Relaxed structures from a DFT study of an O vacancy near the interface of amorphous ZrO2 on amorphous SiO2

They can include metastable forms and reference structures, such as a clean host or a free molecule. Learned potentials proposed many of the starting structures, and made any amorphous part.

A periodic cell (O299Si70Zr80), relaxed in HSE06:
449
Lattice="11 11 0 -11 11 0 0 0 24.5741" pbc="T T T"
Zr -2.949 7.385 0.141
O -3.954 14.694 0.102
O 7.049 14.713 0.072
Zr -2.959 18.372 0.128
Si -2.995 13.379 0.216
Si 8.017 13.407 0.195
Zr -7.716 10.78 0.273
Zr 3.324 10.779 0.276
O 0.768 8.749 0.542
O 0.753 19.714 0.48
O 1.212 3.295 0.586
O 1.215 14.285 0.585
Zr -6.67 7.607 0.933
Zr 4.33 7.598 0.948
O 7.065 12.287 0.936
O -3.954 12.262 0.956
O -1.683 2.842 1.097
O -1.689 13.816 1.106
Zr -0.379 4.675 1.191
O -4.762 8.019 1.247
O 6.238 8.018 1.215
Zr -0.382 15.652 1.178
O -9.415 11.288 1.304
O 1.632 11.284 1.313
Zr -0.213 21.337 1.292
O -1.979 8.739 1.44
Zr -0.186 10.388 1.373
O -1.952 19.745 1.382
O -2.276 5.876 1.526
Zr -3.732 10.102 1.525
Zr 7.28 10.126 1.482
O -2.273 16.887 1.537
O -7.608 9.275 1.941
O 3.465 9.3 1.945
O -7.04 11.892 1.926
O 3.994 11.907 1.923
O -1.964 11.15 2.039
O 9.063 11.159 1.993
Zr -8.783 13.132 2.134
Zr 2.243 13.124 2.122
O 0.657 16.876 2.328
O 0.647 5.903 2.355
O 3.438 6.707 2.538
O 3.453 17.701 2.521
O -6.822 14.377 2.564
O 4.174 14.391 2.566
Zr -5.34 12.964 2.761
Zr 5.68 12.978 2.756
O 0.207 1.558 3.023
O 0.209 9.115 3.024
O -5.164 10.806 2.977
O 5.885 10.835 2.95
O 0.189 12.483 2.986
O -3.617 14.022 3.02
O 7.389 14.053 3.012
O 0.209 20.103 2.969
Zr -1.731 1.92 3.139
Zr -3.106 5.012 3.215
Zr -1.731 12.905 3.16
Zr -3.115 15.991 3.218
O -1.179 4.166 3.265
Zr 1.668 7.66 3.333
O 7.55 9.113 3.27
O -1.181 15.147 3.256
Zr 1.673 18.657 3.289
O -3.461 9.14 3.355
Zr -1.651 19.265 3.406
O 1.622 3.551 3.48
Zr -1.657 8.288 3.47
O 1.584 14.504 3.477
Zr -7.287 10.471 3.562
Zr 3.781 10.485 3.571
Zr 3.964 5.059 3.736
O -5.033 5.507 3.697
Zr 3.985 16.071 3.741
O -5.042 16.489 3.685
O -8.448 12.034 3.991
O 2.558 12.018 3.983
Zr 0.375 5.008 4.416
O -2.66 6.658 4.385
O -2.796 11.599 4.433
O 8.187 11.635 4.357
Zr 0.385 16.009 4.386
O -2.664 17.652 4.375
O -0.073 7.12 4.509
O -0.076 18.123 4.457
O -8.261 8.779 4.554
O 2.777 8.796 4.56
O 2.198 6.005 4.689
O -5.646 12.705 4.695
O 5.317 12.725 4.675
O 2.202 16.996 4.659
Zr -4.31 10.111 4.915
Zr 6.779 10.061 4.872
Zr 1.114 1.999 5.07
Zr 1.146 13.006 5.064
O -1.016 2.367 5.265
O -6.309 10.181 5.276
O 4.776 10.169 5.271
O -0.993 13.351 5.251
O -1.781 20.086 5.314
O 3.897 3.902 5.419
O -1.726 9.074 5.383
O 3.88 14.894 5.418
O -3.394 4.415 5.532
O -4.838 8.188 5.543
O -3.374 15.407 5.5
O 6.233 8.178 5.617
Zr -4.453 6.231 5.748
O 4.5 6.32 5.656
O -10.703 11.146 5.685
O 0.299 11.181 5.725
Zr -4.45 17.209 5.744
O 4.49 17.302 5.675
O 1.271 3.896 5.905
O 1.264 14.897 5.895
O -0.855 5.291 6.117
Zr 9.167 11.344 6.113
O -0.827 16.314 6.075
Zr -6.865 8.383 6.238
Zr 4.186 8.397 6.238
Zr -1.779 11.376 6.159
Zr -1.161 7.308 6.33
Zr -1.191 18.315 6.269
Zr -6.546 13.193 6.432
Zr 4.472 13.203 6.428
Zr -1.945 14.648 6.644
Zr -1.985 3.61 6.658
Zr 2.774 5.173 6.688
O -8.575 12.633 6.712
O 2.453 12.639 6.713
Zr 2.756 16.167 6.688
O -3.681 10.663 6.771
O -2.952 6.77 7.153
O 0.49 8.065 7.233
O 8.237 12.768 7.181
O -2.932 17.731 7.151
O 0.428 19.067 7.203
Zr 0.905 10.106 7.252
O -2.601 12.845 7.258
Zr 0.835 21.11 7.252
O -8.227 9.693 7.443
O 2.851 9.73 7.4
O 3.191 7.027 7.576
O -6.113 11.549 7.638
O 4.981 11.538 7.607
O 3.162 18.022 7.568
O -5.073 13.864 7.692
O 5.886 13.927 7.732
O -1.114 10.351 7.841
O 9.795 10.365 7.835
O 3.439 3.677 8.033
O -5.921 8.748 8
O 5.117 8.752 8.024
O 1.266 5.509 8.122
O 3.41 14.707 8.051
O 1.234 16.538 8.116
O 0.029 3.024 8.154
O -5.184 5.772 8.239
O 0.072 14.027 8.162
O -5.181 16.752 8.231
Zr -4.223 11.961 8.332
Zr 6.741 12.098 8.451
Zr 1.843 2.24 8.624
O -2.208 4.217 8.601
Zr 1.863 13.242 8.639
O -2.159 15.253 8.57
O -10.064 11.426 8.771
O 1.022 11.389 8.792
Zr 1.681 7.4 8.916
Zr 1.654 18.435 8.89
Zr -3.209 6.038 9.07
Zr -7.004 10.345 9.067
Zr 4.031 10.347 9.055
Zr -3.198 17.025 9.075
Zr -0.16 4.621 9.353
O -1.197 6.492 9.357
Zr 4.902 7.359 9.447
Zr -5.871 14.985 9.353
Zr 5.099 15.039 9.389
Zr -0.15 15.635 9.362
O -1.208 17.494 9.415
Zr -6.101 7.374 9.452
O -7.645 12.284 9.648
O 3.435 12.312 9.624
O -4.933 10.442 9.716
O 6.09 10.472 9.737
O 0.406 19.934 9.713
O -7.82 8.499 9.775
O 3.19 8.518 9.756
O 0.427 8.902 9.754
Zr -0.84 10.752 9.828
Zr 10.114 10.806 9.82
O -2.566 12.076 9.753
O 8.461 12.191 9.771
O -4.063 7.616 9.91
O 6.934 7.596 9.931
O 3.764 5.8 10.065
O 3.804 16.788 10.078
O -5.015 13.196 10.165
O 6.01 13.24 10.191
O -4.119 4.653 10.341
O -4.094 15.596 10.3
O 1.408 3.54 10.427
O 1.408 14.555 10.434
O 1.07 6.242 10.607
O 1.088 17.28 10.612
Zr -3.003 13.867 10.699
Zr 8.012 13.96 10.749
O -1.921 9.264 10.79
O 9.063 9.291 10.774
O -1.129 3.742 11.044
Zr -0.588 7.631 11.049
O -1.159 14.713 11.015
Zr -0.586 18.677 11.049
Zr -3.938 9.365 11.112
Zr 7.055 9.362 11.128
O -6.984 14.643 11.145
O -0.121 0.936 11.204
O -0.118 11.946 11.175
O 4.001 14.647 11.179
O -5.881 8.333 11.435
O 5.109 8.331 11.431
O -7.122 10.578 11.434
O 3.877 10.584 11.417
Zr -6.788 12.663 11.548
Zr 2.61 5.067 11.59
Zr 4.199 12.666 11.566
Zr 2.603 16.083 11.611
O -2.071 6.61 12.018
Zr 0.254 13.63 12.043
Zr 0.28 2.616 12.063
O -2.036 17.663 12.074
O -3.649 10.865 12.321
O 7.366 10.881 12.315
Si -6.811 9.298 12.364
Si 4.176 9.303 12.35
O -8.605 12.913 12.529
O 2.373 12.888 12.514
O -3.085 13.388 12.573
O 7.922 13.415 12.605
O 0.379 7.74 12.738
O 0.379 18.864 12.733
O -5.522 12.573 13.039
O 5.486 12.575 13.037
O -3.74 8.189 13.128
O 0.974 4.338 13.204
O 3.482 5.903 13.17
O 7.254 8.215 13.158
O -8.047 8.677 13.202
O 2.918 8.697 13.164
Si -3.966 12.171 13.202
Si 7.046 12.181 13.205
O 1.013 15.353 13.153
O 3.479 16.89 13.203
Si -2.628 7.015 13.453
Si -2.601 18.08 13.501
O -5.779 9.732 13.573
O 5.206 9.742 13.56
O 0.327 1.856 13.927
O 0.296 12.888 13.907
Si -9.134 12.42 14.012
Si 1.825 12.423 13.996
O 1.946 10.852 14.143
O -8.967 10.853 14.159
O -3.316 5.82 14.287
Si 0.053 7.553 14.297
Si -4.824 8.654 14.295
Si 6.157 8.681 14.313
Si 0.071 18.621 14.287
O -1.552 7.746 14.425
O -1.36 15.182 14.438
O -3.275 16.897 14.363
Si 4.315 6.057 14.54
Si 2.281 9.348 14.52
O -1.528 18.833 14.461
O -1.376 4.165 14.581
O -5.629 7.297 14.566
O 5.345 7.328 14.593
Si -8.667 9.346 14.556
Si 0.235 15.584 14.598
Si 4.328 17.038 14.564
Si 0.226 4.554 14.665
O -3.549 11.898 14.738
O 7.462 11.901 14.74
O -5.925 15.638 14.764
O 5.042 15.598 14.81
O 0.425 17.162 14.842
O 0.419 6.13 14.93
O 0.938 8.653 15.064
O -8.213 13.144 15.1
O 2.75 13.152 15.078
O 0.98 19.669 15.096
Si -2.589 15.785 15.325
Si -2.653 4.801 15.367
O -3.943 9.362 15.449
O 7.04 9.391 15.469
O 3.352 9.311 15.724
O -7.615 9.302 15.781
O 3.459 6.294 15.914
Si -3.381 10.837 15.922
Si 7.692 10.843 15.917
O -3.776 14.834 15.913
O -3.813 3.815 15.958
O 0.706 3.848 16.038
O 0.684 14.888 15.984
O 3.525 17.326 15.961
Si -5.389 14.94 16.128
Si 5.568 14.884 16.172
O 9.244 10.891 16.413
O -6.036 13.485 16.426
O -1.862 10.902 16.499
O 4.895 13.431 16.46
O -2.058 5.633 16.619
Si -7.568 13.002 16.57
Si 3.339 12.991 16.571
O -1.858 16.441 16.604
O 0.23 12.462 17.03
O 0.35 1.393 17.055
O -7.777 11.516 17.129
O 3.018 11.508 17.093
Si 3.346 9.946 17.206
O -4.297 11.249 17.18
O 6.897 11.278 17.245
Si 0.928 2.909 17.326
Si -7.631 9.933 17.265
Si 0.842 13.963 17.293
Si 4.166 6.203 17.376
O -5.93 15.848 17.376
O 5.033 15.776 17.432
Si 4.292 17.226 17.394
O 2.53 2.904 17.568
O -5.468 7.25 17.58
Si 10.037 11.623 17.634
O 2.442 13.917 17.554
O 5.229 7.383 17.684
Si -1.043 11.678 17.669
O 4.787 9.903 17.837
O -6.249 9.701 18.009
Si -2.047 5.744 18.221
O -8.679 9.143 18.208
O 2.398 9.064 18.165
Si -2.119 16.726 18.162
O -3.461 17.541 18.312
Si -4.85 10.347 18.38
Si 6.184 10.389 18.365
O -1.908 12.825 18.449
O 9.19 12.769 18.433
O 3.044 6.447 18.518
O 0.103 14.493 18.642
O 3.234 17.609 18.551
O 0.212 3.409 18.695
O -0.715 6.503 18.715
O 6.987 9.034 18.744
O -3.927 9.06 18.712
O -0.897 17.585 18.736
O -3.264 6.575 18.786
Si -4.498 7.548 18.838
Si 6.404 7.525 18.784
O 10.38 10.533 18.785
O -0.631 10.627 18.83
O -2.233 4.29 18.874
O -2.338 15.356 18.977
Si 2.613 7.858 19.231
Si -1.278 3.069 19.25
Si -1.358 14.121 19.264
Si 2.592 18.931 19.262
O -5.008 11.261 19.679
O 5.993 11.282 19.674
O 1.205 18.504 19.884
O 1.243 7.618 19.983
Si -0.296 7.228 20.091
Si -0.34 18.218 20.098
O 5.938 7.108 20.282
O -5.194 7.254 20.265
Si -1.105 10.209 20.325
Si 9.911 10.209 20.304
O 3.684 8.338 20.363
O -1.105 8.599 20.405
O -7.469 8.44 20.495
O -1.077 19.609 20.483
O 8.428 10.757 20.62
O -2.588 10.743 20.667
O -1.336 2.879 20.869
Si -3.995 11.488 20.897
Si 7.025 11.503 20.876
O -1.358 13.879 20.879
O -3.809 13.072 21.039
O 7.211 13.085 21.024
O -0.509 6.19 21.324
Si 4.744 7.535 21.291
Si -6.349 7.61 21.327
O 10.921 10.947 21.338
O -0.532 17.157 21.314
O -0.104 10.898 21.402
Si -2.641 2.866 21.837
O 3.961 6.263 21.91
Si -2.658 13.846 21.855
O 3.919 17.291 21.911
O -3.203 4.333 22.195
O -4.71 10.941 22.226
O 6.325 10.942 22.206
O -3.215 15.312 22.222
O -5.641 8.495 22.508
O 5.394 8.486 22.453
O 1.007 1.889 22.812
O 1.049 7.536 22.831
Si 0.436 11.349 22.849
Si -10.563 11.357 22.806
O 1.013 12.881 22.817
O 1.042 18.524 22.776
Si -0.322 6.621 22.877
O -5.808 15.213 22.916
O 5.203 15.25 22.879
Si -0.325 17.598 22.861
O 2.594 4.12 23.003
O 2.603 15.118 23.003
Si 3.876 5.145 23.095
O -9.277 10.298 23.13
Si 3.874 16.159 23.083
Si -4.9 9.735 23.248
Si 6.123 9.725 23.21
O 1.73 10.301 23.164
O -2.455 13.062 23.275
O 8.565 13.089 23.26
O -1.573 18.467 23.339
Si -4.306 4.642 23.35
O -1.565 7.502 23.351
Si -4.317 15.615 23.377
Si 1.973 2.817 23.747
Si 1.981 13.813 23.746
Si 1.591 19.698 23.707
O -4.202 6.17 23.773
Si 1.593 8.711 23.76
O -4.22 17.148 23.783
O -0.22 5.399 23.943
O -0.209 16.381 23.932
O 7.497 9.349 23.982
O -3.52 9.362 24.013
O 10.435 11.047 24.003
O -7.836 8.641 24.088
O 3.176 8.643 24.11
O -0.544 11.07 24.073
O -7.907 12.807 24.345
O 3.106 12.814 24.35
O 3.915 5.937 24.496
O -5.76 10.273 24.528
O 5.27 10.282 24.487
O 3.928 16.941 24.49
